Relaxed point defects in Y2O2PCu (P63/mmc)

Each is one defect in a periodic cell, named by the atoms that it adds and removes. Nearby atoms may have rearranged, and its site needn't be the most stable one. Unless it was free, the lattice is the bulk crystal's, which may come from another functional.

O in place of one Y atom (Cu14O29P14Y27, charge -4, atomic moments summing to 0.7 μB), loosely relaxed in r2SCAN:
84
Lattice="7.7171 6.6832 0 -1.9293 10.0247 0 0 0 14.2619" pbc="T T T"
O 5.518 7.61 0.818
O 3.873 4.411 0.887
O 2.083 7.83 0.917
O 0.319 10.905 0.906
O 3.867 11.124 0.888
O 5.637 14.49 0.928
O 0.024 4.34 0.963
Y 1.831 5.55 1.339
Y 0.01 8.729 1.309
Y 5.928 12.236 1.337
Y 5.735 5.556 1.437
Y 3.918 8.915 1.429
Y 1.954 12.207 1.458
Cu 0.014 4.279 3.308
Cu -0.032 11.077 3.351
Cu 5.838 7.758 3.488
Cu 3.871 4.407 3.591
P 0.015 6.576 3.594
Cu 1.939 7.732 3.562
Cu 3.862 11.083 3.589
P 3.867 13.315 3.641
Cu 5.816 14.399 3.56
P 1.96 3.279 3.694
P 3.875 6.641 3.651
P 1.916 9.973 3.669
P 5.773 9.976 3.71
P 5.792 16.628 3.683
Y 0.012 2.178 5.673
Y 1.919 5.486 5.722
Y 5.811 5.527 5.738
Y -0.006 8.879 5.722
Y 3.87 8.854 5.734
Y 1.898 12.194 5.743
Y 5.802 12.168 5.737
O 0.001 4.427 6.339
O 3.867 4.414 6.338
O 1.916 7.734 6.311
O 5.779 7.741 6.341
O 0.001 11.078 6.349
O 3.845 11.099 6.342
O 5.799 14.411 6.333
O -0.003 2.191 7.943
O 1.928 5.523 7.99
O 5.792 5.51 7.988
O 0.007 8.848 7.982
O 3.836 8.852 7.983
O 1.92 12.21 8.001
O 5.786 12.196 7.996
Y -0.007 4.383 8.604
Y 3.854 4.418 8.592
Y 1.918 7.752 8.579
Y 5.809 7.767 8.604
Y -0.041 11.1 8.61
Y 3.855 11.083 8.593
Y 5.788 14.444 8.594
P 1.923 3.304 10.643
P 5.759 9.974 10.616
P 5.776 16.682 10.596
P -0.008 6.64 10.678
P 3.858 6.634 10.689
P 1.907 9.981 10.674
Cu 1.92 12.208 10.689
Cu 5.786 12.192 10.742
P 3.861 13.319 10.671
Cu 1.925 5.524 10.75
Cu 5.803 5.525 10.752
Cu -0.023 8.88 10.786
Cu 3.83 8.851 10.763
Cu -0.016 2.208 10.92
Y 3.962 4.4 12.83
Y 3.777 11.052 12.83
Y 1.768 7.664 12.934
Y 5.779 7.759 12.918
Y 5.924 14.332 12.931
Y 0 4.521 13.022
Y -0.032 11.216 12.978
O -0.046 2.211 13.181
O -0.066 9.074 13.3
O 2.11 5.415 13.369
O 5.848 5.49 13.372
O 3.821 8.902 13.377
O 5.626 12.076 13.364
O 1.955 12.263 13.427
O 0.003 6.701 14.141

O in place of one Cu atom (Cu13O29P14Y28, charge +1), loosely relaxed in r2SCAN:
84
Lattice="7.7171 6.6832 0 -1.9293 10.0247 0 0 0 14.2619" pbc="T T T"
O 0.008 4.427 0.813
O 3.868 4.451 0.846
O 5.805 7.787 0.826
O 0.003 11.138 0.842
O 1.93 7.768 0.858
O 3.872 11.127 0.871
O 5.804 14.482 0.85
Y 0.005 2.215 1.427
Y 1.923 5.536 1.415
Y 5.8 5.561 1.421
Y 0.011 8.907 1.432
Y 3.874 8.882 1.438
Y 1.936 12.242 1.44
Y 5.815 12.24 1.419
P 1.945 3.329 3.566
Cu 0.015 4.435 3.563
Cu 3.876 4.443 3.564
P 0.013 6.661 3.565
P 3.875 6.668 3.564
Cu 1.942 7.774 3.564
Cu 5.806 7.779 3.564
P -1.915 10.008 3.565
P 1.942 10.006 3.565
P 5.803 10.007 3.564
Cu 0.014 11.125 3.562
Cu 3.875 11.123 3.565
P 3.874 13.352 3.566
Cu 5.804 14.463 3.565
Y 0.008 2.214 5.702
Y 1.927 5.534 5.715
Y 5.804 5.562 5.709
Y 0.014 8.907 5.697
Y 3.875 8.882 5.693
Y 1.936 12.24 5.69
Y 5.818 12.238 5.711
O 0.008 4.429 6.316
O 3.869 4.45 6.283
O 1.932 7.769 6.271
O 5.802 7.787 6.301
O 0.003 11.136 6.285
O 3.872 11.127 6.257
O 5.804 14.481 6.279
O 0.001 2.208 7.974
O 1.922 5.542 7.995
O 5.804 5.576 7.991
O 0.024 8.913 7.977
O 3.859 8.888 7.957
O 1.933 12.242 7.966
O 5.798 12.246 7.976
Y 3.866 4.449 8.542
Y 1.932 7.776 8.514
Y 3.862 11.127 8.484
Y -0.023 11.155 8.55
Y 5.806 14.48 8.538
Y 0.008 4.377 8.625
Y 5.834 7.809 8.582
P 2.04 3.358 10.694
Cu 1.933 5.575 10.701
Cu 5.783 5.598 10.697
P 0.01 6.664 10.696
P 3.868 6.677 10.696
Cu 0.003 8.902 10.697
Cu 3.822 8.884 10.693
O 7.045 9.477 10.695
P -1.902 9.966 10.694
P 1.954 10.003 10.695
P 5.567 10.165 10.698
Cu 1.962 12.235 10.697
Cu 5.75 12.324 10.693
P 3.869 13.4 10.695
Y 0.006 4.377 12.766
Y 3.869 4.448 12.85
Y 5.836 7.81 12.808
Y -0.021 11.153 12.838
Y 1.934 7.778 12.878
Y 3.864 11.126 12.906
Y 5.806 14.479 12.854
O 0.002 2.21 13.415
O 1.921 5.542 13.396
O 5.803 5.578 13.401
O 0.022 8.913 13.413
O 3.857 8.887 13.437
O 1.93 12.242 13.425
O 5.797 12.248 13.418

O in place of one Cu atom (Cu13O29P14Y28, charge -1), loosely relaxed in r2SCAN:
84
Lattice="7.7171 6.6832 0 -1.9293 10.0247 0 0 0 14.2619" pbc="T T T"
O -0.017 4.465 0.84
O 1.913 7.812 0.846
O 5.795 7.801 0.816
O -0.031 11.146 0.815
O 3.854 11.126 0.846
O 5.777 14.487 0.837
O 3.839 4.452 0.861
Y -0.002 2.227 1.401
Y 1.91 5.571 1.435
Y 5.78 5.573 1.418
Y -0.018 8.933 1.395
Y 3.864 8.901 1.412
Y 1.904 12.231 1.405
Y 5.774 12.254 1.426
P 1.921 3.336 3.565
Cu -0.012 4.453 3.565
Cu 3.851 4.453 3.565
P -0.006 6.682 3.565
P 3.855 6.683 3.565
P 7.712 6.68 3.565
Cu 1.92 7.803 3.565
Cu 5.785 7.797 3.565
P 1.919 10.025 3.565
P 5.78 10.018 3.564
Cu -0.012 11.138 3.564
Cu 3.848 11.136 3.565
P 3.853 13.361 3.565
Cu 5.781 14.482 3.565
Y -0.002 2.227 5.728
Y 1.91 5.572 5.694
Y 5.781 5.573 5.711
Y -0.018 8.933 5.734
Y 3.864 8.901 5.717
Y 1.903 12.232 5.724
Y 5.774 12.254 5.702
O -0.018 4.465 6.288
O 3.838 4.453 6.268
O 1.913 7.813 6.283
O 5.795 7.801 6.313
O -0.031 11.147 6.314
O 3.854 11.125 6.283
O 5.776 14.487 6.292
O -0.006 2.264 7.999
O 1.904 5.581 7.952
O 5.768 5.567 7.971
O -0.018 8.915 8.003
O 3.848 8.897 7.986
O 1.938 12.243 7.974
O 5.774 12.242 7.973
Y 3.843 4.448 8.534
Y -0.033 4.451 8.575
Y 1.904 7.802 8.554
Y 5.823 7.81 8.634
Y 3.849 11.124 8.566
Y 5.758 14.486 8.592
Y -0.084 11.166 8.71
O 1.072 2.134 10.696
P 2.137 3.431 10.696
Cu 5.69 5.516 10.694
Cu 1.872 5.565 10.695
P -0.027 6.665 10.695
P 3.802 6.654 10.696
Cu -0.045 8.879 10.695
Cu 3.809 8.903 10.696
P 1.879 10.032 10.696
P 5.796 9.974 10.695
Cu 5.785 12.207 10.695
Cu 2.038 12.256 10.694
P 3.901 13.349 10.696
P 5.676 16.591 10.695
Y -0.084 11.166 12.682
Y -0.032 4.451 12.816
Y 1.905 7.802 12.838
Y 5.824 7.81 12.758
Y 3.849 11.125 12.825
Y 5.758 14.487 12.8
Y 3.843 4.447 12.857
O -0.006 2.264 13.393
O 1.904 5.581 13.438
O 5.768 5.567 13.42
O -0.018 8.915 13.388
O 3.848 8.898 13.404
O 1.937 12.242 13.418
O 5.774 12.242 13.417

O in place of one Cu atom (Cu13O29P14Y28, charge -3), loosely relaxed in r2SCAN:
84
Lattice="7.7171 6.6832 0 -1.9293 10.0247 0 0 0 14.2619" pbc="T T T"
O 0.012 4.453 0.831
O 3.874 4.464 0.831
O 1.948 7.787 0.843
O 5.813 7.812 0.797
O -0.015 11.143 0.802
O 5.794 14.492 0.831
O 3.874 11.139 0.851
Y 0.005 2.216 1.389
Y 1.942 5.564 1.427
Y 5.808 5.584 1.385
Y 0.012 8.912 1.416
Y 3.887 8.892 1.405
Y 1.926 12.245 1.417
Y 5.807 12.26 1.419
P 1.942 3.337 3.535
P 0.021 6.675 3.524
P 3.886 6.68 3.535
P -1.917 10.015 3.525
P 1.938 10.021 3.523
P 3.876 13.356 3.526
Cu 0.013 4.45 3.563
Cu 3.879 4.452 3.55
Cu 1.956 7.799 3.6
Cu 5.809 7.79 3.561
P 5.804 10.014 3.586
Cu -0.001 11.14 3.587
Cu 3.868 11.13 3.571
Cu 5.803 14.465 3.596
Y 5.814 5.537 5.747
Y 1.968 5.578 5.718
Y 0.01 8.913 5.705
Y 1.889 12.253 5.722
Y -0.075 2.257 5.774
Y 3.984 8.939 5.773
Y 5.808 12.14 5.759
O 1.906 7.776 6.246
O 3.765 11.208 6.247
O 0.11 4.521 6.293
O 3.875 4.451 6.268
O 5.814 7.678 6.316
O 0.004 11.115 6.265
O 5.816 14.52 6.253
O 0.133 2.172 7.997
O 5.786 5.508 8.015
O 1.977 5.556 7.986
O 3.733 8.829 7.98
O 0.018 8.903 7.973
O 1.897 12.269 7.983
O 5.792 12.395 7.978
Y 1.902 7.753 8.531
Y 3.96 11.092 8.49
Y -0.088 4.364 8.558
Y 3.866 4.437 8.563
Y 0.006 11.131 8.606
Y 5.8 14.531 8.563
Y 5.841 7.964 8.654
Cu 5.796 5.56 10.646
P 1.94 3.327 10.729
Cu 1.998 5.547 10.656
P 0.06 6.617 10.71
P 3.888 6.719 10.714
Cu 0.031 8.813 10.714
Cu 3.719 8.934 10.685
O 6.681 8.969 10.661
P -1.865 9.91 10.726
P 1.856 10.041 10.737
P 5.531 10.146 10.682
Cu 1.958 12.251 10.661
Cu 5.83 12.282 10.698
P 3.883 13.345 10.729
Y 5.866 7.841 12.66
Y 0.036 4.447 12.798
Y 3.869 4.454 12.806
Y 1.94 7.79 12.838
Y -0.036 11.157 12.753
Y 5.797 14.496 12.804
Y 3.851 11.139 12.857
O -0.002 2.262 13.384
O 1.935 5.561 13.426
O 5.797 5.578 13.387
O 0.022 8.891 13.427
O 3.849 8.91 13.424
O 1.929 12.261 13.434
O 5.804 12.253 13.427

O in place of one Cu atom (Cu13O29P14Y28, charge -2, atomic moments summing to 0.6 μB), loosely relaxed in r2SCAN:
84
Lattice="7.7171 6.6832 0 -1.9293 10.0247 0 0 0 14.2619" pbc="T T T"
O 0.013 4.457 0.834
O 3.874 4.463 0.837
O 5.814 7.809 0.803
O -0.011 11.141 0.813
O 5.794 14.497 0.84
O 1.941 7.785 0.853
O 3.871 11.139 0.856
Y 0.004 2.22 1.388
Y 1.941 5.56 1.424
Y 5.803 5.588 1.382
Y 0.011 8.915 1.412
Y 3.886 8.891 1.403
Y 1.926 12.248 1.413
Y 5.806 12.262 1.415
P 0.013 6.675 3.546
P -1.914 10.024 3.546
P 1.943 10.018 3.545
P 3.876 13.36 3.55
P 1.946 3.338 3.552
Cu 0.012 4.448 3.561
Cu 3.879 4.454 3.559
P 3.883 6.68 3.553
Cu 1.947 7.792 3.577
Cu 5.807 7.794 3.561
P 5.804 10.016 3.575
Cu 0.01 11.14 3.569
Cu 3.871 11.133 3.564
Cu 5.799 14.481 3.572
Y -0.009 2.224 5.746
Y 1.942 5.554 5.711
Y 5.804 5.577 5.745
Y 0.013 8.913 5.703
Y 3.91 8.901 5.743
Y 1.926 12.246 5.719
Y 5.806 12.232 5.728
O 1.92 7.767 6.25
O 0.037 4.472 6.288
O 3.874 4.455 6.274
O 5.815 7.766 6.312
O 0.015 11.123 6.275
O 3.841 11.158 6.254
O 5.801 14.517 6.259
O 0.102 2.194 7.985
O 1.943 5.542 7.973
O 5.789 5.553 8.007
O 0.02 8.898 7.965
O 3.761 8.857 7.965
O 1.927 12.257 7.97
O 5.797 12.356 7.963
Y 1.913 7.76 8.537
Y 3.931 11.104 8.515
Y -0.045 4.386 8.575
Y 3.867 4.441 8.564
Y -0.002 11.136 8.613
Y 5.799 14.519 8.568
Y 5.852 7.916 8.686
P 1.936 3.326 10.712
Cu 2.003 5.549 10.67
Cu 5.796 5.547 10.663
P 0.065 6.619 10.704
P 3.889 6.715 10.7
Cu 0.032 8.812 10.702
Cu 3.716 8.934 10.692
O 6.661 8.939 10.677
P -1.865 9.903 10.711
P 1.853 10.041 10.721
P 5.533 10.142 10.702
Cu 1.953 12.253 10.672
Cu 5.837 12.277 10.698
P 3.885 13.337 10.712
Y 5.864 7.839 12.663
Y 0.032 4.444 12.801
Y 3.869 4.453 12.809
Y 1.937 7.79 12.841
Y -0.035 11.155 12.755
Y 5.799 14.493 12.806
Y 3.851 11.137 12.859
O 0.003 2.259 13.385
O 1.939 5.559 13.422
O 5.797 5.576 13.382
O 0.019 8.895 13.424
O 3.844 8.908 13.425
O 1.926 12.262 13.428
O 5.802 12.257 13.426

P in place of one O atom (Cu14O27P15Y28, charge -2, atomic moments summing to 0.6 μB), loosely relaxed in r2SCAN:
84
Lattice="7.7171 6.6832 0 -1.9293 10.0247 0 0 0 14.2619" pbc="T T T"
O 0.002 4.452 0.842
O 5.795 7.796 0.845
O -0.005 11.145 0.848
O 3.845 4.429 0.857
O 1.929 7.791 0.853
O 3.89 11.127 0.859
O 5.783 14.506 0.856
Y 0.002 2.226 1.438
Y 1.923 5.56 1.424
Y 5.776 5.569 1.419
Y 0.01 8.915 1.425
Y 3.865 8.892 1.422
Y 1.934 12.224 1.421
Y 5.81 12.256 1.421
P 1.934 3.332 3.55
Cu 3.861 4.437 3.535
P 0.002 6.691 3.504
P 3.855 6.662 3.502
Cu 1.935 7.79 3.539
P 1.949 10.014 3.5
Cu 3.876 11.133 3.537
P 3.869 13.358 3.539
Cu 5.788 14.485 3.534
Cu 0.006 4.465 3.575
Cu 5.778 7.782 3.562
P -1.926 10.021 3.557
P 5.8 10.014 3.554
Cu 0.016 11.125 3.567
Y 0.003 2.214 5.577
Y 5.773 5.534 5.687
Y 1.949 5.586 5.693
Y 0.001 8.883 5.699
Y 3.841 8.909 5.681
Y 1.965 12.236 5.674
Y 5.788 12.284 5.694
O 3.855 4.42 6.244
O 0.004 4.6 6.176
O 5.637 7.701 6.213
O 1.938 7.813 6.23
O 0.145 11.084 6.204
O 3.882 11.117 6.244
O 5.775 14.521 6.248
O 5.749 5.466 7.962
O 2.071 5.576 7.959
O 0.009 8.943 7.957
O 3.772 8.915 7.952
O 2.034 12.238 7.954
O 5.669 12.296 7.957
P -0.042 2.283 8.141
Y 0.002 4.829 8.498
Y 5.533 7.636 8.541
Y 5.836 14.505 8.547
Y 3.861 4.392 8.559
Y 1.857 7.771 8.555
Y 0.223 11.05 8.557
Y 3.902 11.109 8.558
Cu -0.007 2.242 10.414
Cu 1.924 5.559 10.733
Cu 5.781 5.559 10.731
P -0.001 6.707 10.74
P 3.842 6.675 10.717
Cu -0.009 8.927 10.742
Cu 3.854 8.904 10.738
P 1.933 10.018 10.717
Cu 5.79 12.261 10.738
P 3.863 13.367 10.738
P 1.95 3.34 10.848
P 7.703 6.677 10.843
P 5.763 10.04 10.849
Cu 1.947 12.244 10.754
Y -0.004 4.423 12.81
Y 5.824 7.819 12.813
Y -0.044 11.17 12.816
Y 5.782 14.508 12.848
Y 3.844 4.436 12.85
Y 1.92 7.795 12.855
Y 3.885 11.131 12.854
O 1.933 5.579 13.438
O 5.757 5.561 13.443
O 0.022 8.907 13.443
O 3.839 8.892 13.44
O 1.952 12.222 13.446
O 5.794 12.276 13.444
O -0.005 2.228 13.477

P in place of one Y atom (Cu14O28P15Y27, charge -2), loosely relaxed in r2SCAN:
84
Lattice="7.7171 6.6832 0 -1.9293 10.0247 0 0 0 14.2619" pbc="T T T"
O -0.045 5.192 0.707
O 0.524 10.717 0.707
O 3.974 4.495 0.824
O 5.493 7.661 0.811
O 1.969 7.772 0.813
O 3.824 11.144 0.819
O 5.741 14.484 0.831
Y 2.001 5.532 1.366
Y 5.804 5.609 1.403
Y 0.03 8.753 1.353
Y 3.842 8.925 1.397
Y 1.901 12.287 1.375
Y 5.701 12.296 1.379
P 0.982 2.804 1.84
Cu -0.014 4.376 3.334
Cu -0.118 11.144 3.299
Cu 5.826 7.818 3.442
Cu 3.857 4.478 3.616
P 3.862 6.717 3.61
Cu 1.913 7.797 3.587
P 5.724 10.041 3.599
Cu 3.799 11.132 3.587
P 3.845 13.366 3.591
Cu 5.806 14.418 3.605
P 1.987 3.37 3.678
P 0.016 6.623 3.69
P 1.858 10.048 3.66
P 5.767 16.644 3.743
Y -0.036 2.18 5.724
Y 1.881 5.585 5.749
Y 5.788 5.564 5.719
Y -0.041 8.925 5.719
Y 3.842 8.895 5.733
Y 5.796 12.201 5.729
Y 1.917 12.2 5.759
O -0.004 4.421 6.32
O 3.81 4.427 6.271
O 1.92 7.793 6.317
O 5.749 7.796 6.326
O 3.839 11.132 6.326
O -0.017 11.152 6.341
O 5.755 14.436 6.33
O -0.035 2.203 7.967
O 1.91 5.571 7.985
O 5.757 5.556 7.969
O -0.019 8.898 7.98
O 3.826 8.906 7.992
O 1.921 12.237 7.993
O 5.782 12.219 7.986
Y -0.019 4.417 8.598
Y 3.834 4.448 8.562
Y 1.903 7.797 8.58
Y 5.774 7.799 8.598
Y -0.049 11.14 8.603
Y 3.853 11.131 8.59
Y 5.768 14.466 8.574
P 1.913 3.342 10.625
P 7.702 6.68 10.642
P 3.837 13.368 10.635
Cu 1.923 5.561 10.705
Cu 5.776 5.574 10.691
P -0.016 6.659 10.672
P 3.847 6.689 10.67
Cu -0.024 8.891 10.73
Cu 3.835 8.911 10.711
P 1.894 10.021 10.701
P 5.765 10.017 10.655
Cu 1.905 12.248 10.691
Cu 5.768 12.236 10.713
Cu -0.014 2.226 10.861
Y 3.907 4.474 12.794
Y 1.936 7.77 12.803
Y 3.795 11.139 12.802
Y 5.759 14.443 12.786
Y 0 4.488 12.908
Y 5.794 7.827 12.911
Y -0.002 11.118 12.898
O 0.009 2.248 13.215
O 2.039 5.548 13.338
O 5.84 5.568 13.344
O -0.042 8.755 13.324
O 5.65 12.243 13.33
O 1.929 12.33 13.342
O 3.816 8.954 13.361

P in place of one Y atom (Cu14O28P15Y27, charge -4), loosely relaxed in r2SCAN:
84
Lattice="7.7171 6.6832 0 -1.9293 10.0247 0 0 0 14.2619" pbc="T T T"
O -0.025 5.553 0.51
O 0.812 10.58 0.558
O 3.992 4.502 0.836
O 5.504 7.692 0.83
O 1.991 7.765 0.813
O 3.887 11.13 0.843
O 5.71 14.496 0.835
Y 1.974 5.517 1.402
Y 0.052 8.752 1.352
Y 3.82 8.929 1.421
Y 1.904 12.275 1.4
Y 5.755 12.315 1.404
Y 5.797 5.629 1.45
P 1.063 2.862 1.815
Cu -0.046 4.325 3.304
Cu -0.139 11.155 3.292
Cu 5.791 7.802 3.497
P -0.006 6.583 3.624
P 3.837 6.697 3.609
Cu 1.879 7.789 3.575
P 1.833 10.031 3.626
Cu 3.792 11.112 3.58
P 3.848 13.342 3.587
Cu 5.801 14.428 3.59
Cu 3.868 4.469 3.651
P 5.743 16.643 3.735
P 1.958 3.348 3.83
P 5.722 10.008 3.774
Y -0.036 2.199 5.671
Y 1.87 5.564 5.711
Y 5.791 5.558 5.718
Y -0.052 8.921 5.699
Y 3.842 8.896 5.707
Y 1.876 12.194 5.726
Y 5.789 12.182 5.705
O 3.825 4.431 6.297
O 1.888 7.788 6.306
O 5.72 7.76 6.348
O 3.801 11.134 6.339
O 5.756 14.433 6.333
O -0.023 4.462 6.369
O -0.017 11.099 6.371
O -0.043 2.205 7.956
O 5.766 5.544 7.984
O 1.914 5.574 7.984
O -0.026 8.876 7.992
O 3.811 8.907 7.991
O 1.895 12.234 8
O 5.755 12.215 7.991
Y -0.026 4.418 8.592
Y 3.828 4.444 8.554
Y 1.898 7.787 8.557
Y 5.769 7.799 8.584
Y -0.065 11.131 8.594
Y 3.832 11.134 8.573
Y 5.763 14.454 8.567
P 1.91 3.341 10.615
P 7.701 6.682 10.637
P 3.833 13.37 10.623
Cu 1.929 5.561 10.708
Cu 5.777 5.58 10.684
P -0.018 6.65 10.669
P 3.849 6.694 10.656
Cu -0.03 8.882 10.744
Cu 3.828 8.912 10.717
P 1.886 10.019 10.712
P 5.76 10.011 10.653
Cu 1.903 12.249 10.697
Cu 5.759 12.23 10.729
Cu -0.014 2.227 10.871
Y 3.937 4.491 12.815
Y 1.924 7.768 12.836
Y 3.775 11.123 12.838
Y 5.738 14.429 12.81
Y 0.024 4.529 12.895
Y 5.812 7.843 12.938
Y 0.037 11.115 12.904
O 0.032 2.264 13.217
O 2.096 5.549 13.304
O -0.085 8.729 13.294
O 5.607 12.228 13.298
O 1.963 12.375 13.329
O 5.843 5.603 13.352
O 3.826 8.935 13.361

P in place of one Y atom (Cu14O28P15Y27, charge -6), loosely relaxed in r2SCAN:
84
Lattice="7.7171 6.6832 0 -1.9293 10.0247 0 0 0 14.2619" pbc="T T T"
O 0.022 6.557 0.063
O 5.431 7.551 0.772
O 3.886 4.417 0.868
O 2.092 7.889 0.907
O 0.389 10.821 0.889
O 3.838 11.156 0.879
O 5.645 14.545 0.901
P 0.038 3.522 1.101
Y 1.857 5.57 1.339
Y 5.905 12.248 1.34
Y 0.013 8.702 1.368
Y 3.948 8.95 1.445
Y 5.729 5.557 1.463
Y 1.915 12.222 1.478
Cu 0.024 4.324 3.245
Cu -0.029 11.106 3.432
Cu 5.826 7.788 3.529
Cu 3.867 4.426 3.608
P 0.021 6.595 3.644
P 3.877 6.656 3.633
Cu 1.936 7.757 3.565
Cu 3.863 11.106 3.605
P 3.871 13.325 3.619
Cu 5.81 14.422 3.572
P 1.931 9.987 3.693
P 5.793 16.646 3.698
P 1.98 3.291 3.83
P 5.777 9.997 3.844
Y 0.018 2.208 5.64
Y 1.908 5.487 5.685
Y 5.815 5.539 5.717
Y -0.001 8.873 5.694
Y 3.876 8.879 5.721
Y 1.892 12.21 5.739
Y 5.824 12.169 5.702
O 1.934 7.747 6.322
O 5.787 14.431 6.337
O 3.892 4.436 6.354
O 0.006 4.454 6.376
O 5.766 7.73 6.355
O 0.019 11.06 6.366
O 3.833 11.133 6.367
O -0.001 2.207 7.928
O 1.931 5.537 7.991
O 5.794 5.517 7.987
O 0.021 8.837 7.978
O 3.838 8.884 7.989
O 1.903 12.227 8.015
O 5.791 12.206 7.998
Y -0.003 4.394 8.599
Y 3.857 4.437 8.579
Y 1.93 7.758 8.562
Y 5.812 7.773 8.588
Y -0.051 11.103 8.595
Y 3.855 11.11 8.584
Y 5.788 14.45 8.572
P 5.778 16.663 10.524
P 1.917 3.323 10.647
P 5.759 9.997 10.603
P 3.848 13.329 10.649
Cu 1.936 5.549 10.748
Cu 5.801 5.53 10.741
P -0.006 6.658 10.691
P 3.868 6.658 10.653
Cu 3.83 8.877 10.744
P 1.901 9.997 10.686
Cu 1.908 12.22 10.686
Cu 5.78 12.216 10.731
Cu -0.018 8.889 10.764
Cu -0.019 2.189 10.864
Y 3.942 4.405 12.836
Y 3.777 11.085 12.849
Y 5.736 7.746 12.902
Y 5.883 14.364 12.936
O -0.068 2.057 12.975
Y -0.002 4.542 12.95
Y 1.804 7.709 12.953
Y -0.03 11.186 13.013
O 2.152 5.524 13.315
O 5.843 5.474 13.329
O -0.065 8.999 13.313
O 5.595 12.173 13.319
O 3.805 8.931 13.355
O 1.942 12.274 13.42

P in place of one Y atom (Cu14O28P15Y27, charge -3, atomic moments summing to 0.7 μB), loosely relaxed in r2SCAN:
84
Lattice="7.7171 6.6832 0 -1.9293 10.0247 0 0 0 14.2619" pbc="T T T"
O -0.042 5.352 0.611
O 0.701 10.625 0.598
O 3.987 4.5 0.831
O 5.498 7.679 0.821
O 1.978 7.757 0.811
O 3.856 11.135 0.827
O 5.727 14.493 0.832
Y 0.047 8.753 1.345
Y 1.99 5.509 1.379
Y 5.803 5.621 1.425
Y 3.826 8.929 1.405
Y 1.893 12.277 1.384
Y 5.72 12.307 1.385
P 1.057 2.829 1.84
Cu -0.025 4.349 3.332
Cu -0.136 11.148 3.3
Cu 5.81 7.812 3.466
Cu 3.867 4.474 3.64
P 3.851 6.708 3.609
Cu 1.9 7.792 3.579
P 1.838 10.042 3.638
Cu 3.789 11.12 3.582
P 3.847 13.355 3.589
Cu 5.805 14.421 3.6
P 0.006 6.606 3.665
P 5.718 10.029 3.682
P 1.975 3.365 3.783
P 5.75 16.643 3.751
Y -0.035 2.193 5.705
Y 1.873 5.575 5.734
Y 5.79 5.565 5.726
Y -0.045 8.922 5.712
Y 3.842 8.901 5.724
Y 1.892 12.201 5.746
Y 5.79 12.193 5.722
O -0.02 4.443 6.35
O 3.822 4.433 6.29
O 1.908 7.794 6.312
O 5.734 7.786 6.337
O 3.816 11.135 6.334
O 5.753 14.434 6.335
O -0.022 11.125 6.359
O -0.04 2.204 7.965
O 1.912 5.574 7.985
O 5.764 5.557 7.98
O -0.024 8.888 7.986
O 3.818 8.909 7.994
O 1.907 12.238 7.998
O 5.762 12.217 7.991
Y -0.024 4.421 8.595
Y 3.833 4.449 8.56
Y 1.898 7.794 8.57
Y 5.769 7.802 8.593
Y -0.057 11.137 8.6
Y 3.839 11.133 8.585
Y 5.765 14.46 8.574
P 1.911 3.343 10.615
P 7.701 6.681 10.642
P 3.835 13.371 10.626
Cu 1.925 5.561 10.702
Cu 5.775 5.579 10.686
P -0.018 6.654 10.664
P 3.846 6.693 10.663
Cu -0.027 8.886 10.737
Cu 3.831 8.913 10.713
P 1.89 10.021 10.707
P 5.761 10.014 10.656
Cu 5.762 12.233 10.718
Cu 1.904 12.251 10.691
Cu -0.014 2.227 10.863
Y 3.917 4.484 12.802
Y 1.931 7.767 12.815
Y 3.788 11.129 12.817
Y 5.743 14.437 12.792
Y 0.01 4.503 12.897
Y 5.804 7.837 12.924
Y 0.025 11.118 12.887
O 0.026 2.252 13.215
O 2.063 5.549 13.319
O 5.837 5.586 13.349
O -0.066 8.722 13.3
O 5.623 12.244 13.31
O 1.957 12.36 13.328
O 3.82 8.941 13.361

P in place of one Y atom (Cu14O28P15Y27, charge -5, atomic moments summing to 0.7 μB), loosely relaxed in r2SCAN:
84
Lattice="7.7171 6.6832 0 -1.9293 10.0247 0 0 0 14.2619" pbc="T T T"
O 0.023 6.544 0.053
O 5.449 7.561 0.777
O 3.888 4.419 0.863
O 2.094 7.887 0.906
O 0.378 10.826 0.89
O 3.841 11.158 0.872
O 5.648 14.538 0.896
P 0.044 3.543 1.087
Y 1.875 5.575 1.31
Y 0.017 8.696 1.342
Y 5.905 12.249 1.312
Y 5.733 5.554 1.437
Y 3.949 8.95 1.423
Y 1.914 12.226 1.449
Cu 0.017 4.297 3.228
Cu -0.026 11.103 3.415
Cu 5.834 7.78 3.519
Cu 3.872 4.419 3.613
P 0.02 6.582 3.649
P 3.877 6.655 3.638
Cu 1.94 7.743 3.571
Cu 3.86 11.098 3.601
P 3.867 13.328 3.622
Cu 5.821 14.405 3.576
P 1.919 9.984 3.688
P 5.794 16.64 3.683
P 1.976 3.295 3.827
P 5.761 9.993 3.829
Y 0.013 2.208 5.673
Y 1.908 5.486 5.715
Y 5.812 5.542 5.741
Y 0 8.875 5.723
Y 3.871 8.878 5.749
Y 5.817 12.169 5.734
Y 1.89 12.209 5.762
O 1.932 7.75 6.324
O 5.787 14.431 6.339
O 0.001 4.447 6.377
O 3.893 4.436 6.358
O 5.77 7.738 6.354
O 0.005 11.066 6.365
O 3.831 11.13 6.368
O 0.001 2.206 7.938
O 1.928 5.537 7.995
O 5.795 5.523 7.992
O 0.016 8.84 7.985
O 3.84 8.882 7.995
O 1.901 12.228 8.016
O 5.788 12.211 8.003
Y -0.006 4.395 8.614
Y 3.855 4.438 8.594
Y 1.928 7.76 8.576
Y 5.812 7.776 8.603
Y -0.049 11.104 8.609
Y 3.853 11.11 8.598
Y 5.784 14.454 8.588
P 5.778 16.666 10.541
P 1.918 3.323 10.645
P 5.76 9.998 10.604
P 3.846 13.331 10.647
Cu 5.799 5.532 10.744
Cu 1.937 5.55 10.745
P -0.005 6.658 10.691
P 3.867 6.66 10.652
Cu 3.831 8.878 10.747
P 1.902 9.996 10.684
Cu 1.907 12.219 10.687
Cu 5.779 12.219 10.732
Cu -0.019 8.891 10.768
Cu -0.018 2.193 10.872
Y 3.942 4.4 12.822
Y 3.777 11.085 12.831
Y 0.005 4.546 12.923
Y 1.81 7.715 12.939
Y 5.741 7.748 12.892
Y 5.883 14.369 12.919
O -0.07 2.075 12.984
Y -0.036 11.186 13.003
O 2.161 5.529 13.307
O 5.842 5.476 13.33
O -0.061 8.998 13.313
O 5.596 12.172 13.308
O 3.81 8.932 13.355
O 1.939 12.269 13.413
